Relaxed crystal structures

C8O4Se2 (Pnnm), relaxed in r2SCAN+D4:
{"group": "Pnnm", "cell": {"a": 4.057, "b": 8.868, "c": 11.556}, "sites": [["C", "8h", 0.0875, 0.0667, 0.1184], ["C", "8h", 0.098, 0.0745, 0.2477], ["O", "8h", 0.21, 0.1572, 0.3199], ["Se", "4g", 0.2497, 0.1894, 0]]}

C2N2Se3 (Pnma), relaxed in r2SCAN+D4:
{"group": "Pnma", "cell": {"a": 9.949, "b": 13.418, "c": 4.458}, "sites": [["Se", "4c", 0.5376, 0.25, 0.4985], ["Se", "8d", 0.4407, 0.1125, 0.2531], ["C", "8d", 0.2891, 0.1048, 0.4865], ["N", "8d", 0.1915, 0.0983, 0.6283]]}

C4N4Se (P21/m), relaxed in r2SCAN+D4:
{"group": "P2_1/m", "cell": {"a": 6.169, "b": 7.721, "c": 7.499, "beta": 113.44}, "sites": [["Se", "2e", 0.0026, 0.25, 0.0025], ["N", "4f", 0.0928, 0.0829, 0.1832], ["C", "4f", 0.1781, 0.1569, 0.3545], ["C", "4f", 0.7361, -0.0566, 0.4722], ["N", "4f", 0.6653, 1.0215, 0.3288]]}

C4N4Se (Cmcm), relaxed in r2SCAN+rVV10:
{"group": "Cmcm", "cell": {"a": 6.12, "b": 13.589, "c": 7.698}, "sites": [["C", "8f", 0, 0.1791, 0.1567], ["C", "8f", 0, 0.2668, 0.0559], ["N", "8f", 0, 0.0924, 0.0824], ["N", "8f", 0, 0.3393, 0.5229], ["Se", "4c", 0, 0.0008, 0.25]]}

C4N4Se (C2/c), relaxed in r2SCAN+D4:
{"group": "C2/c", "cell": {"a": 6.61, "b": 13.517, "c": 7.42, "beta": 114.05}, "sites": [["C", "8f", 0.0997, 0.068, 0.3393], ["C", "8f", 0.2112, 0.0204, 0.9309], ["N", "8f", 0.1761, 0.1553, 0.4125], ["N", "8f", 0.2045, 0.4058, 0.9999], ["Se", "4e", 0, 0.2471, 0.25]]}

SeOBr2 (P-1), relaxed in r2SCAN+D4:
{"group": "P-1", "cell": {"a": 4.421, "b": 6.554, "c": 8.71, "alpha": 108.71, "beta": 86.99, "gamma": 70.95}, "sites": [["Se", "2i", 0.894, 0.8632, 0.1266], ["O", "2i", 0.2498, 0.8718, 0.0836], ["Br", "2i", 1.0024, 0.5544, 0.2329], ["Br", "2i", 0.6563, 0.1741, 0.3833]]}

SeOBr2 (P-1), relaxed in r2SCAN:
{"group": "P-1", "cell": {"a": 4.482, "b": 6.665, "c": 8.95, "alpha": 109.07, "beta": 86.36, "gamma": 71.8}, "sites": [["Se", "2i", 0.8944, 0.8635, 0.1255], ["O", "2i", 0.243, 0.8758, 0.0824], ["Br", "2i", 0.0017, 0.5636, 0.2307], ["Br", "2i", 0.653, 0.1726, 0.3751]]}

C2H4O3Se (P-1), relaxed in r2SCAN+D4:
{"group": "P-1", "cell": {"a": 4.529, "b": 5.904, "c": 9.566, "alpha": 106.95, "beta": 98.97, "gamma": 61.11}, "sites": [["Se", "2i", 0.9043, 0.8503, 0.1265], ["O", "2i", 0.2383, 0.8833, 0.126], ["O", "2i", 1.0545, 0.5132, 0.1458], ["O", "2i", 0.8184, 0.976, 0.3218], ["C", "2i", 1.0993, 0.5118, 0.2973], ["C", "2i", 0.8236, 0.7735, 0.3777], ["H", "2i", 0.3493, 0.4913, 0.3359], ["H", "2i", 1.0823, 0.3378, 0.3048], ["H", "2i", 0.5785, 0.7753, 0.3575], ["H", "2i", 0.8783, 0.8211, 0.4946]]}

SeOBr2 (C2/c), relaxed in r2SCAN+D4:
{"group": "C2/c", "cell": {"a": 12.462, "b": 4.423, "c": 17.379, "beta": 111.78}, "sites": [["Se", "8f", 0.1323, 0.8368, 0.0626], ["O", "8f", 0.1075, 0.1927, 0.0413], ["Br", "8f", 0.34, 0.8028, 0.1175], ["Br", "8f", 0.1061, 0.7751, 0.1908]]}

SeOBr2 (I-4), relaxed in r2SCAN+D4:
{"group": "I-4", "cell": {"a": 14.478, "c": 4.496}, "sites": [["Se", "8g", 0.1539, 0.0696, 0.1944], ["O", "8g", 0.1244, 0.0636, 0.8475], ["Br", "8g", 0.1437, 0.2284, 0.3166], ["Br", "8g", 0.3193, 0.059, 0.1941]]}
